Relaxed structures from a DFT study of Ge on Sn's site in free-standing monolayer SnO

They can include metastable forms and reference structures, such as a clean host or a free molecule. Learned potentials proposed many of the starting structures, and made any amorphous part.

A slab (GeO50Sn49, charge -1, net moment 1 μB), relaxed in r2SCAN+rVV10:
100
Lattice="18.7767 0 0 0 18.7767 0 0 0 18" pbc="T T F"
Sn 1.88 16.572 7.598
Sn 13.061 13.166 7.824
Sn 9.472 13.263 7.842
Sn 17.052 16.791 7.782
Sn 9.438 17.128 7.833
Sn 5.367 1.745 7.918
Sn 1.796 1.823 7.93
Sn 9.279 1.876 7.908
Sn 13.303 1.904 7.909
Sn 17.149 1.88 7.884
Sn 9.286 5.404 7.913
Sn 13.19 5.486 7.903
Sn 5.523 5.627 7.911
Sn 1.922 5.827 7.916
Sn 16.99 5.8 7.889
Sn 12.981 9.236 7.875
Sn 9.414 9.256 7.898
Sn 16.794 9.438 7.911
Sn 5.796 9.453 7.909
Sn 1.948 9.64 7.923
Sn 16.72 13.047 7.876
Sn 5.809 13.2 7.901
Sn 5.49 16.854 7.871
Sn 13.241 17.14 7.852
Sn 1.924 13.265 8.055
O 0.132 16.293 8.761
O 11.299 1.942 8.886
O 17.105 3.89 8.946
O 12.937 11.182 8.889
O 9.48 11.27 8.872
O 16.602 14.954 8.854
O 13.141 15.191 8.857
O 9.501 15.258 8.935
O 7.513 17.057 8.883
O 7.258 1.788 9.007
O 15.365 1.851 9.028
O 5.395 3.686 9.003
O 1.834 3.864 8.988
O 11.246 5.353 8.975
O 15.113 5.644 9.043
O 9.36 7.245 9.031
O 5.679 7.549 9.049
O 14.801 9.293 9.03
O 18.741 9.54 8.965
O 3.935 9.562 9.022
O 3.998 13.136 9.049
O 18.553 13.076 9.017
O 5.782 15.085 9.045
O 15.091 17.077 8.998
O 11.356 17.164 9.013
O 17.305 18.643 8.987
O 1.621 18.699 9.032
O 7.36 5.483 9.075
O 0.084 5.886 9.085
O 13.039 7.308 9.066
O 1.966 7.764 9.078
O 5.929 11.313 9.057
O 14.781 13.072 9.108
O 7.728 13.271 9.122
O 11.274 13.262 9.099
O 3.519 16.643 9.072
O 5.369 18.63 9.124
O 9.361 0.14 9.171
O 13.283 0.207 9.211
O 3.546 1.776 9.175
O 9.234 3.603 9.23
O 13.339 3.66 9.178
O 3.719 5.75 9.177
O 16.878 7.639 9.159
O 11.17 9.206 9.186
O 7.677 9.311 9.168
O 16.666 11.192 9.159
O 0.032 1.92 9.343
O 1.934 11.292 9.335
O 1.887 14.335 9.892
Ge 0.066 0.118 10.13
Sn 14.938 15.09 10.125
Sn 11.332 15.216 10.136
Sn 15.265 0.021 10.229
Sn 11.318 0.155 10.239
Sn 7.282 3.631 10.242
Sn 11.274 3.63 10.236
Sn 3.624 3.759 10.248
Sn 15.255 3.76 10.208
Sn 11.201 7.281 10.232
Sn 7.512 7.401 10.245
Sn 14.957 7.486 10.241
Sn 0.052 7.739 10.235
Sn 3.814 7.685 10.243
Sn 14.787 11.201 10.215
Sn 7.71 11.313 10.222
Sn 11.22 11.26 10.177
Sn 7.628 15.197 10.163
Sn 3.466 18.55 10.246
Sn 7.364 18.752 10.211
Sn 0.066 3.943 10.259
Sn 3.906 11.345 10.281
Sn 18.703 11.317 10.269
Sn 18.679 14.881 10.293
Sn 3.838 14.912 10.402

A slab (GeO50Sn49, charge -1, net moment 1 μB), relaxed in r2SCAN+rVV10:
100
Lattice="18.7767 0 0 0 18.7767 0 0 0 18" pbc="T T F"
Sn 1.961 16.752 7.615
Sn 16.818 16.751 7.616
Sn 1.723 1.696 7.84
Sn 17.056 1.697 7.84
Sn 1.856 5.74 7.788
Sn 16.923 5.741 7.788
Sn 5.73 9.335 7.82
Sn 13.05 9.335 7.822
Sn 1.902 9.549 7.804
Sn 16.878 9.549 7.805
Sn 1.982 13.161 7.752
Sn 16.796 13.16 7.753
Sn 9.39 5.44 7.914
Sn 5.467 5.556 7.881
Sn 13.312 5.557 7.881
Sn 9.39 9.216 7.855
Sn 5.831 13.177 7.863
Sn 9.39 13.219 7.928
Sn 12.949 13.176 7.865
Sn 5.456 1.813 7.982
Sn 13.324 1.813 7.982
Sn 9.39 1.982 7.983
O 0.001 16.117 8.008
Sn 5.719 17.056 8.002
Sn 13.061 17.056 8.004
Sn 9.39 17.096 8.053
O 0.001 13.101 8.679
O 1.838 3.795 8.802
O 16.941 3.795 8.801
O 3.837 9.461 8.917
O 14.943 9.461 8.918
O 0.002 9.597 8.95
O 9.39 11.185 8.891
O 0.001 1.925 9.03
O 7.421 1.992 9.032
O 11.359 1.992 9.032
O 7.359 5.467 8.965
O 11.42 5.467 8.965
O 0.001 5.769 8.951
O 5.608 7.469 9.008
O 13.172 7.47 9.009
O 1.862 7.688 8.955
O 16.918 7.689 8.956
O 5.845 11.204 8.955
O 12.935 11.204 8.958
O 1.997 11.381 9.048
O 16.783 11.381 9.05
O 4.001 13.125 8.974
O 14.779 13.124 8.976
O 2.093 14.971 8.95
O 16.687 14.971 8.952
O 5.795 15.096 9.006
O 12.985 15.095 9.008
O 1.542 18.403 8.986
O 17.237 18.403 8.987
O 3.443 1.685 9.118
O 15.336 1.685 9.118
O 5.34 3.668 9.096
O 13.44 3.669 9.096
O 3.628 5.71 9.103
O 15.152 5.711 9.103
O 9.39 7.231 9.072
O 7.603 9.212 9.075
O 11.176 9.212 9.075
O 9.39 15.157 9.103
O 3.862 16.929 9.076
O 14.917 16.928 9.079
O 9.39 0.225 9.22
O 7.62 13.169 9.191
O 11.159 13.169 9.192
O 5.579 0.121 9.324
O 13.201 0.121 9.324
O 9.39 3.768 9.319
O 7.553 17.09 9.271
O 11.227 17.09 9.272
Sn 0.002 15.16 9.922
Sn 0.001 3.78 10.064
Sn 0.002 7.676 10.118
Sn 3.896 11.301 10.139
Sn 14.885 11.3 10.141
Sn 0.002 11.473 10.107
Sn 3.494 3.726 10.193
Sn 15.286 3.727 10.193
Sn 7.475 7.351 10.192
Sn 11.305 7.351 10.193
Sn 3.716 7.614 10.163
Sn 15.064 7.614 10.164
Sn 7.607 11.18 10.194
Sn 11.172 11.18 10.195
Sn 3.86 15.007 10.163
Sn 14.919 15.007 10.165
Ge 0.002 18.289 10.185
Sn 7.364 3.747 10.272
Sn 11.416 3.747 10.272
Sn 7.549 15.095 10.308
Sn 11.231 15.094 10.31
Sn 3.535 18.658 10.294
Sn 15.246 18.658 10.295
Sn 7.484 0.189 10.384
Sn 11.296 0.189 10.385

A slab (GeO50Sn49, charge -1, net moment 1 μB), relaxed in HSE06:
100
Lattice="18.8887 0 0 0 18.8887 0 0 0 18" pbc="T T F"
Sn 1.926 16.596 7.593
Sn 17.185 16.906 7.815
Sn 17.255 1.893 7.942
Sn 13.255 5.508 7.944
Sn 17.084 5.838 7.932
Sn 9.481 9.316 7.943
Sn 13.049 9.288 7.915
Sn 16.89 9.471 7.948
Sn 16.815 13.118 7.904
Sn 13.151 13.244 7.865
Sn 5.863 13.269 7.937
Sn 9.544 13.351 7.887
Sn 5.527 16.942 7.906
Sn 9.505 17.222 7.874
Sn 13.336 17.245 7.897
Sn 1.819 1.831 8.011
Sn 5.399 1.75 7.969
Sn 9.334 1.873 7.952
Sn 13.38 1.913 7.957
Sn 9.342 5.424 7.958
Sn 5.573 5.659 7.964
Sn 1.952 5.853 7.97
Sn 5.853 9.504 7.955
Sn 1.969 9.67 7.967
Sn 1.957 13.3 8.074
O 0.162 16.334 8.727
O 16.693 15.051 8.842
O 11.363 1.947 8.915
O 13.014 11.247 8.919
O 9.548 11.348 8.905
O 13.24 15.285 8.889
O 7.558 17.148 8.897
O 5.44 3.711 9.041
O 17.201 3.938 8.989
O 11.305 5.358 9.015
O 18.854 9.575 8.984
O 18.648 13.128 9.043
O 9.571 15.358 8.98
O 15.183 17.196 9.038
O 11.442 17.267 9.047
O 17.442 18.749 9.04
O 7.288 1.778 9.053
O 15.476 1.86 9.077
O 1.856 3.892 9.058
O 7.416 5.51 9.121
O 15.187 5.682 9.067
O 0.096 5.931 9.106
O 9.427 7.278 9.054
O 13.091 7.339 9.088
O 5.736 7.595 9.095
O 1.998 7.809 9.119
O 14.871 9.329 9.055
O 3.984 9.615 9.053
O 5.996 11.378 9.082
O 14.884 13.138 9.133
O 4.031 13.187 9.057
O 11.356 13.352 9.126
O 5.816 15.166 9.073
O 3.522 16.726 9.104
O 5.393 18.715 9.145
O 1.63 18.869 9.14
O 9.418 0.128 9.199
O 3.592 1.792 9.228
O 13.424 3.671 9.211
O 3.76 5.788 9.219
O 16.971 7.676 9.204
O 11.234 9.263 9.228
O 7.747 9.364 9.207
O 16.758 11.226 9.178
O 7.788 13.36 9.15
O 13.367 0.221 9.253
O 9.278 3.603 9.261
O 0.011 1.959 9.397
O 1.951 11.324 9.367
O 1.906 14.386 9.883
Sn 15.051 15.187 10.133
Ge 0.059 0.171 10.198
Sn 15.342 3.79 10.234
Sn 11.297 11.332 10.199
Sn 14.881 11.258 10.23
Sn 7.773 11.384 10.244
Sn 7.674 15.286 10.182
Sn 11.419 15.311 10.159
Sn 7.406 18.844 10.227
Sn 15.351 0.023 10.265
Sn 11.389 0.151 10.262
Sn 7.329 3.642 10.271
Sn 11.332 3.636 10.261
Sn 3.667 3.783 10.287
Sn 0.061 3.988 10.294
Sn 11.264 7.321 10.255
Sn 7.578 7.444 10.273
Sn 15.03 7.523 10.26
Sn 3.857 7.729 10.272
Sn 0.054 7.778 10.256
Sn 3.933 11.398 10.296
Sn 18.809 11.361 10.279
Sn 18.817 14.949 10.279
Sn 3.492 18.642 10.279
Sn 3.849 14.98 10.407

A slab (GeO50Sn49, charge -2), relaxed in r2SCAN+rVV10:
100
Lattice="18.7767 0 0 0 18.7767 0 0 0 18" pbc="T T F"
Sn 1.913 17.391 7.574
Sn 13.023 1.85 7.734
Sn 13.127 16.629 7.721
Sn 9.378 16.657 7.742
Sn 9.463 1.826 7.771
Sn 9.231 13.07 7.847
Sn 5.482 17.036 7.836
Sn 17.091 17.044 7.776
Sn 1.945 1.678 7.936
Sn 5.783 1.884 7.927
Sn 16.78 1.883 7.852
Sn 9.445 5.818 7.892
Sn 13.069 5.797 7.878
Sn 13.269 9.545 7.931
Sn 9.306 9.555 7.907
Sn 13.309 13.099 7.866
Sn 5.327 13.183 7.925
Sn 16.797 5.527 7.962
Sn 5.747 5.58 7.964
Sn 5.462 9.294 7.964
Sn 17.03 9.287 7.991
Sn 17.208 13.227 7.971
Sn 1.864 5.232 8.09
Sn 1.846 9.173 8.058
Sn 1.836 13.239 8.086
O 13.023 18.567 8.713
O 16.537 0.012 8.813
O 9.51 3.821 8.834
O 12.963 3.83 8.823
O 11.26 13.036 8.795
O 14.984 16.709 8.791
O 9.492 18.573 8.774
O 11.249 16.596 8.931
O 7.525 16.765 8.864
O 5.85 0.007 9.044
O 11.253 1.794 9.031
O 18.592 1.787 9.037
O 14.697 1.853 9.03
O 7.379 9.455 9.043
O 11.298 9.647 8.962
O 5.391 11.207 9.03
O 17.108 11.219 9.038
O 7.206 13.156 8.997
O 15.342 13.224 9.03
O 5.39 15.189 8.984
O 17.198 15.27 9.017
O 0.211 17.468 8.991
O 7.785 1.81 9.096
O 3.978 1.913 9.105
O 5.977 3.73 9.062
O 16.613 3.669 9.097
O 3.93 5.424 9.11
O 18.598 5.392 9.128
O 14.847 5.685 9.107
O 7.693 5.756 9.146
O 11.246 5.841 9.149
O 13.131 7.718 9.079
O 9.419 7.767 9.083
O 15.148 9.436 9.131
O 1.845 11.18 9.132
O 9.292 14.815 9.068
O 13.197 14.814 9.119
O 1.853 15.109 9.143
O 3.595 17.273 9.053
O 1.861 7.223 9.201
O 5.638 7.448 9.172
O 16.873 7.403 9.158
O 9.223 11.361 9.187
O 13.344 11.391 9.183
O 0.045 9.189 9.27
O 3.658 9.204 9.254
O 3.665 13.189 9.318
O 0.048 13.203 9.414
O 1.878 3.982 9.813
O 1.874 0.732 9.979
Sn 11.279 18.577 10.02
Sn 14.851 18.652 10.008
Sn 11.253 3.773 10.122
Sn 11.248 14.832 10.144
Sn 7.344 15.027 10.133
Sn 15.177 15.084 10.144
Sn 7.686 18.641 10.108
Ge 0.115 0.213 10.24
Sn 7.751 3.743 10.201
Sn 14.777 3.702 10.179
Sn 11.273 7.739 10.233
Sn 7.278 11.313 10.22
Sn 11.275 11.388 10.192
Sn 18.765 7.248 10.338
Sn 3.737 7.28 10.333
Sn 15.006 7.533 10.281
Sn 7.526 7.606 10.274
Sn 3.652 11.212 10.337
Sn 15.255 11.343 10.25
Sn 0.126 15.348 10.299
Sn 3.63 15.298 10.259
Sn 3.846 0.157 10.426
Sn 18.649 3.583 10.395
Sn 3.874 3.675 10.414
Sn 0.06 11.204 10.366

A slab (GeO50Sn49, charge -2), relaxed in r2SCAN+rVV10:
100
Lattice="18.7767 0 0 0 18.7767 0 0 0 18" pbc="T T F"
Sn 0.879 2.209 7.333
Sn 16.622 2.711 7.501
Sn 16.866 16.78 7.803
Sn 16.793 13.097 8.048
Sn 2.02 16.825 7.986
Sn 13.287 1.863 8.126
Sn 5.354 5.433 8.108
Sn 1.66 5.644 8.073
Sn 9.355 9.171 8.149
Sn 5.643 9.322 8.105
Sn 1.944 9.553 8.138
Sn 2.021 13.147 8.09
Sn 12.964 13.144 8.131
Sn 5.421 1.784 8.248
Sn 9.348 2.019 8.247
Sn 9.379 5.485 8.164
Sn 13.373 5.567 8.217
Sn 13.082 9.334 8.165
Sn 16.843 9.521 8.203
Sn 5.829 13.206 8.176
Sn 9.396 13.205 8.206
O 0.035 16.112 8.231
Sn 13.101 17.116 8.198
Sn 16.917 5.842 8.294
Sn 5.732 17.018 8.305
Sn 9.4 17.054 8.271
O 1.378 3.601 9.007
O 15.353 1.738 9.057
O 7.329 5.488 9.125
O 0.002 13.177 9.121
O 16.66 14.972 9.081
Ge 0.12 0.503 9.238
O 11.442 5.528 9.238
O 5.446 7.347 9.2
O 1.924 7.72 9.231
O 9.355 11.128 9.184
O 5.846 11.244 9.217
O 14.824 13.086 9.207
O 2.115 14.97 9.229
O 13.047 15.09 9.219
O 14.985 17.004 9.249
O 3.581 1.648 9.336
O 11.273 2.032 9.304
O 17.046 3.848 9.305
O 3.416 5.498 9.303
O 18.765 5.981 9.327
O 7.483 9.151 9.312
O 11.179 9.197 9.342
O 3.863 9.493 9.312
O 14.927 9.513 9.329
O 0.016 9.584 9.255
O 12.931 11.21 9.284
O 3.965 13.111 9.252
O 17.351 18.271 9.274
O 9.383 0.178 9.394
O 13.159 0.159 9.431
O 7.463 2.032 9.374
O 5.339 3.688 9.42
O 13.4 3.655 9.357
O 9.357 7.251 9.386
O 13.215 7.5 9.366
O 1.974 11.38 9.408
O 16.828 11.367 9.411
O 5.778 15.053 9.4
O 9.443 15.116 9.35
O 3.883 16.939 9.427
O 5.728 0.05 9.481
O 16.842 7.744 9.459
O 11.173 13.141 9.452
O 7.65 13.165 9.483
O 7.609 16.986 9.527
O 11.258 17.06 9.457
O 9.381 3.866 9.563
O 15.136 5.673 9.587
O 1.49 18.1 9.651
Sn 18.774 15.156 10.075
Sn 3.338 3.502 10.349
Sn 14.949 15.091 10.347
Sn 15.522 0.022 10.358
Sn 7.368 7.285 10.408
Sn 3.667 7.45 10.422
Sn 15.228 3.609 10.494
Sn 7.325 3.799 10.525
Sn 11.375 3.772 10.524
Sn 11.289 7.348 10.487
Sn 0.075 7.733 10.49
Sn 7.579 11.161 10.459
Sn 11.152 11.167 10.475
Sn 3.918 11.314 10.465
Sn 14.874 11.347 10.476
Sn 0.016 11.438 10.454
Sn 3.856 15.028 10.493
Sn 11.283 15.116 10.527
Sn 7.521 0.159 10.611
Sn 11.328 0.195 10.556
O 18.671 1.543 10.646
Sn 15.003 7.631 10.607
Sn 7.609 15.084 10.606
Sn 3.403 18.709 10.583
Sn 18.762 3.591 10.667

A slab (GeO50Sn49, charge -2), relaxed in r2SCAN+rVV10:
100
Lattice="18.7767 0 0 0 18.7767 0 0 0 18" pbc="T T F"
Sn 1.934 16.707 7.582
Sn 16.843 16.707 7.582
Sn 2.002 13.17 7.651
Sn 16.775 13.17 7.651
Sn 1.728 1.628 7.825
Sn 17.049 1.628 7.825
Sn 1.841 5.749 7.78
Sn 16.936 5.75 7.779
Sn 5.727 9.319 7.821
Sn 13.05 9.319 7.821
Sn 1.89 9.602 7.792
Sn 16.887 9.602 7.792
Sn 9.388 5.42 7.924
Sn 5.437 5.551 7.889
Sn 13.34 5.551 7.888
Sn 9.388 9.191 7.866
Sn 5.879 13.199 7.898
Sn 12.898 13.199 7.898
O 0 16.011 7.925
Sn 5.426 1.802 8.006
Sn 13.351 1.801 8.006
Sn 9.388 1.999 8.009
Sn 9.388 13.216 7.975
Sn 5.755 17.073 8.031
Sn 13.022 17.073 8.031
Sn 9.388 17.133 8.112
O 0 12.787 8.212
O 1.847 3.787 8.762
O 16.93 3.787 8.761
O 0 1.938 8.939
O 0 5.771 8.947
O 1.847 7.717 8.928
O 16.93 7.717 8.927
O 3.843 9.456 8.905
O 14.934 9.456 8.904
O 0 9.643 8.918
O 5.874 11.176 8.941
O 9.388 11.155 8.906
O 12.903 11.176 8.94
O 2.106 14.95 8.911
O 16.671 14.95 8.911
O 7.4 2.017 9.032
O 11.377 2.017 9.032
O 7.345 5.45 8.954
O 11.432 5.45 8.953
O 5.601 7.454 9.018
O 13.176 7.454 9.016
O 2.08 11.444 9.009
O 16.697 11.444 9.009
O 4.114 13.156 9.038
O 14.663 13.156 9.038
O 5.864 15.132 9.029
O 12.913 15.132 9.03
O 3.888 16.914 9.04
O 14.889 16.914 9.041
O 1.543 18.334 8.986
O 17.234 18.334 8.986
O 3.417 1.659 9.143
O 15.36 1.659 9.143
O 5.304 3.67 9.106
O 13.473 3.67 9.105
O 3.6 5.726 9.101
O 15.177 5.726 9.099
O 9.388 7.197 9.083
O 7.609 9.176 9.08
O 11.168 9.176 9.079
O 9.388 15.162 9.122
O 5.582 0.124 9.347
O 13.195 0.124 9.347
O 9.389 0.287 9.274
O 7.637 13.154 9.256
O 11.139 13.154 9.256
O 7.589 17.127 9.347
O 11.187 17.127 9.348
O 9.388 3.772 9.351
Sn 0 3.756 10.015
Sn 0 11.652 10.009
Sn 0.001 15.244 9.994
Sn 3.687 7.632 10.149
Sn 15.089 7.632 10.148
Sn 0 7.739 10.09
Sn 3.915 11.317 10.131
Sn 14.862 11.316 10.131
Sn 3.452 3.718 10.185
Sn 15.325 3.719 10.184
Sn 7.464 7.327 10.192
Sn 11.313 7.326 10.191
Sn 7.606 11.146 10.206
Sn 11.171 11.146 10.205
Sn 3.85 15.014 10.15
Sn 14.927 15.014 10.15
Sn 7.339 3.753 10.276
Sn 11.438 3.754 10.275
Ge 0 18.167 10.266
Sn 3.461 18.604 10.283
Sn 15.316 18.604 10.283
Sn 7.469 0.23 10.418
Sn 11.308 0.23 10.418
Sn 7.564 15.11 10.35
Sn 11.213 15.11 10.35

A slab (GeO50Sn49, charge -2), relaxed in HSE06:
100
Lattice="18.8887 0 0 0 18.8887 0 0 0 18" pbc="T T F"
Sn 0.5 2.164 7.162
Sn 16.437 2.76 7.492
Sn 17.074 16.729 7.741
Sn 2.13 16.919 7.979
Sn 17.033 13.183 8.099
Sn 13.307 1.898 8.154
Sn 1.635 5.426 8.198
Sn 13.233 9.531 8.239
Sn 13.052 13.16 8.18
O 0.153 16.16 8.172
Sn 13.068 17.115 8.223
Sn 9.362 9.216 8.308
Sn 5.577 9.276 8.327
Sn 17.067 9.625 8.29
Sn 2.153 13.213 8.251
Sn 9.316 13.197 8.302
Sn 5.418 5.394 8.412
Sn 9.495 5.631 8.403
Sn 13.494 5.638 8.37
Sn 16.973 5.89 8.395
Sn 2.005 9.503 8.369
Sn 5.786 13.276 8.353
Sn 9.439 17.075 8.383
Sn 9.498 2.123 8.5
Sn 5.823 17.228 8.487
O 15.331 1.323 8.61
Sn 5.593 1.908 8.583
O 0.964 3.488 8.811
Ge 0.016 0.433 9.138
O 15.034 13.154 9.122
O 16.865 15.067 9.133
O 17.448 18.196 9.225
O 13.003 0.106 9.291
O 7.466 5.591 9.333
O 5.792 11.243 9.331
O 0.181 13.303 9.259
O 13.086 14.994 9.312
O 2.277 15.157 9.257
O 14.937 17.009 9.255
O 16.896 3.761 9.413
O 18.817 5.975 9.38
O 13.391 7.731 9.41
O 7.416 9.1 9.45
O 11.288 9.362 9.361
O 0.065 9.596 9.439
O 15.142 9.727 9.359
O 9.268 11.115 9.352
O 11.134 13.098 9.426
O 9.414 15.084 9.426
O 9.513 0.141 9.452
O 13.583 3.638 9.509
O 3.31 5.253 9.527
O 11.682 5.67 9.476
O 5.373 7.23 9.486
O 1.936 7.69 9.479
O 16.928 7.812 9.492
O 2.059 11.393 9.546
O 13.08 11.35 9.47
O 17.101 11.51 9.471
O 4.001 13.201 9.529
O 5.789 15.208 9.522
O 11.283 16.982 9.548
O 1.491 18.272 9.544
O 6.018 0.147 9.617
O 9.495 7.391 9.633
O 3.889 9.432 9.647
O 7.573 13.189 9.634
O 3.974 17.223 9.598
O 3.745 1.763 9.671
O 11.281 2.118 9.672
O 7.724 2.168 9.721
O 7.716 17.062 9.706
O 9.574 4.102 9.832
O 15.188 5.812 9.816
O 5.541 3.793 9.896
Sn 0.097 15.306 10.086
Sn 15.608 18.851 10.176
Sn 15.054 15.145 10.334
Sn 15.084 11.524 10.515
Sn 11.399 0.125 10.635
O 18.642 1.399 10.583
Sn 18.765 3.43 10.597
Sn 7.422 7.336 10.624
Sn 11.488 7.552 10.601
Sn 0.058 7.689 10.601
Sn 7.519 11.193 10.596
Sn 11.203 11.244 10.553
Sn 0.104 11.523 10.575
Sn 11.299 15.063 10.573
Sn 3.914 15.244 10.623
Sn 3.624 7.415 10.682
Sn 15.136 7.866 10.676
Sn 3.944 11.351 10.673
Sn 7.632 15.147 10.727
Sn 3.193 18.865 10.72
Sn 7.742 0.149 10.783
Sn 3.611 3.554 10.783
Sn 7.597 3.938 10.838
Sn 11.535 3.889 10.763
Sn 15.258 3.909 10.756

A slab (GeO50Sn49, charge +2), relaxed in HSE06:
100
Lattice="18.8887 0 0 0 18.8887 0 0 0 18" pbc="T T F"
Sn 16.781 16.53 7.34
Sn 2.188 2.238 7.407
O 1.226 0.449 7.866
Sn 16.867 2.138 7.902
Sn 13.227 1.817 8.03
Sn 13.116 13.233 8.03
Sn 12.968 16.804 7.968
Sn 1.999 16.911 7.95
Sn 5.673 5.456 8.1
Sn 1.658 5.678 8.064
Sn 9.357 9.424 8.125
Sn 17.313 13.132 8.115
Sn 9.146 13.261 8.129
Sn 5.868 1.933 8.182
Sn 9.648 1.885 8.233
Sn 9.646 5.593 8.152
Sn 13.34 5.799 8.192
Sn 5.593 9.259 8.179
Sn 13.242 9.625 8.153
Sn 5.534 13.222 8.247
Sn 9.346 17.015 8.235
Sn 5.708 17.21 8.201
O 17.248 18.381 8.232
Sn 16.91 5.9 8.283
Sn 1.976 9.378 8.294
Sn 17.059 9.532 8.277
Sn 2.032 13.123 8.339
O 15.113 16.719 8.641
O 1.359 3.566 8.844
Ge 18.788 0.015 8.929
O 17.469 15.264 8.898
O 15.181 1.55 8.975
O 3.63 1.9 8.981
O 3.554 5.362 9.119
O 11.131 13.231 9.073
O 15.354 13.341 9.091
O 3.653 17.504 9.055
O 13.433 3.706 9.155
O 16.865 3.835 9.225
O 7.683 5.495 9.166
O 5.598 11.223 9.217
O 13.248 18.59 9.181
O 7.74 1.969 9.342
O 5.613 7.202 9.307
O 9.531 7.494 9.276
O 13.243 7.768 9.297
O 7.452 9.24 9.332
O 11.268 9.609 9.256
O 9.181 11.355 9.263
O 13.163 14.998 9.319
O 2.008 15.171 9.316
O 5.501 15.403 9.332
O 9.568 0.032 9.415
O 11.563 1.809 9.418
O 9.716 3.761 9.433
O 11.564 5.69 9.399
O 18.759 5.745 9.411
O 1.896 7.467 9.393
O 0.099 9.441 9.423
O 15.093 9.673 9.37
O 13.204 11.559 9.355
O 9.221 15.086 9.377
O 11.224 16.844 9.352
O 5.659 3.685 9.483
O 16.932 7.723 9.524
O 3.875 9.228 9.537
O 2.082 11.243 9.509
O 17.138 11.362 9.463
O 0.192 13.175 9.489
O 7.272 13.284 9.479
O 7.542 17.166 9.475
O 5.722 0.234 9.556
O 18.166 1.523 9.576
O 15.063 5.805 9.598
O 0.645 17.465 9.596
O 3.867 13.25 9.669
Sn 15.26 18.574 9.965
Sn 15.158 15.133 10.184
Sn 3.666 3.656 10.337
Sn 3.766 0.222 10.371
Sn 18.788 3.639 10.366
Sn 7.575 7.367 10.426
Sn 11.2 11.444 10.399
Sn 0.086 15.297 10.412
Sn 7.731 3.799 10.53
Sn 11.583 3.762 10.521
Sn 15.098 3.848 10.498
Sn 3.764 7.278 10.506
Sn 11.371 7.658 10.469
Sn 7.413 11.255 10.489
Sn 15.154 11.548 10.472
Sn 11.196 14.983 10.458
Sn 11.473 18.769 10.513
Sn 7.695 0.119 10.631
Sn 0.027 7.573 10.62
Sn 15.034 7.81 10.624
Sn 3.775 15.172 10.596
Sn 7.405 15.188 10.581
Sn 3.906 11.168 10.66
Sn 0.109 11.307 10.655

A slab (GeO50Sn49, charge +2), relaxed in HSE06:
100
Lattice="18.8887 0 0 0 18.8887 0 0 0 18" pbc="T T F"
Sn 2.284 2.289 7.325
Sn 16.596 16.598 7.326
O 0.46 1.436 7.807
Sn 16.876 2.125 7.843
Sn 2.005 16.764 7.842
O 18.419 17.456 7.801
Sn 5.672 1.619 8.037
Sn 13.21 17.269 8.038
Sn 9.243 5.581 8.146
Sn 5.545 5.698 8.093
Sn 9.44 9.446 8.137
Sn 13.337 13.191 8.095
Sn 9.638 13.309 8.148
Sn 9.363 1.864 8.248
Sn 13.146 5.539 8.216
Sn 17.14 5.753 8.185
Sn 2.001 5.942 8.174
Sn 13.245 9.207 8.193
Sn 5.636 9.683 8.193
Sn 16.882 12.947 8.177
Sn 1.742 13.135 8.186
Sn 5.735 13.352 8.218
Sn 9.52 17.024 8.249
Sn 13.098 2.009 8.253
Sn 16.957 9.296 8.322
Sn 1.925 9.593 8.322
Sn 5.784 16.88 8.253
Ge 18.884 -0.001 8.696
O 3.545 1.445 8.822
O 15.335 17.442 8.825
O 1.947 3.74 8.888
O 16.935 15.149 8.891
O 17.471 3.735 9.031
O 1.41 15.154 9.031
O 5.44 3.54 9.092
O 13.442 15.347 9.095
O 15.149 2.055 9.211
O 11.148 5.581 9.236
O 5.606 7.693 9.161
O 13.276 11.196 9.163
O 7.732 13.309 9.238
O 3.731 16.834 9.21
O 15.287 5.49 9.264
O 7.275 5.604 9.34
O 9.251 7.503 9.264
O 11.342 9.271 9.318
O 7.538 9.619 9.318
O 9.629 11.387 9.266
O 11.607 13.284 9.342
O 3.594 13.4 9.265
O 9.441 0 9.439
O 13.23 0.164 9.382
O 17.429 0.686 9.402
O 7.46 1.786 9.36
O 11.236 1.991 9.447
O 9.216 3.768 9.423
O 3.784 5.679 9.449
O 18.886 9.444 9.429
O 9.666 15.12 9.426
O 7.646 16.898 9.448
O 11.422 17.103 9.362
O 1.449 18.201 9.402
O 5.651 18.724 9.382
O 0.259 5.769 9.494
O 13.196 7.274 9.458
O 2.043 7.741 9.47
O 15.025 9.199 9.497
O 3.857 9.689 9.498
O 16.84 11.147 9.473
O 5.684 11.617 9.458
O 18.623 13.12 9.499
O 15.099 13.209 9.451
O 13.168 3.839 9.612
O 17.079 7.477 9.566
O 1.803 11.412 9.566
O 5.712 15.052 9.614
Sn 15.35 0.104 10.292
Sn 3.697 3.657 10.273
Sn 0.249 3.795 10.275
Sn 18.634 15.094 10.278
Sn 15.185 15.232 10.276
Sn 3.529 18.785 10.291
Sn 7.433 7.596 10.429
Sn 11.448 11.294 10.431
Sn 7.304 3.694 10.466
Sn 15.095 3.768 10.536
Sn 11.204 7.428 10.481
Sn 7.677 11.462 10.482
Sn 3.784 15.122 10.537
Sn 11.578 15.195 10.468
Sn 11.36 0.05 10.588
Sn 11.124 3.833 10.605
Sn 15.092 7.344 10.614
Sn 3.908 7.704 10.571
Sn 14.975 11.184 10.573
Sn 3.79 11.545 10.615
Sn 7.757 15.057 10.607
Sn 7.522 18.839 10.588
Sn 0.103 7.619 10.673
Sn 18.779 11.268 10.675
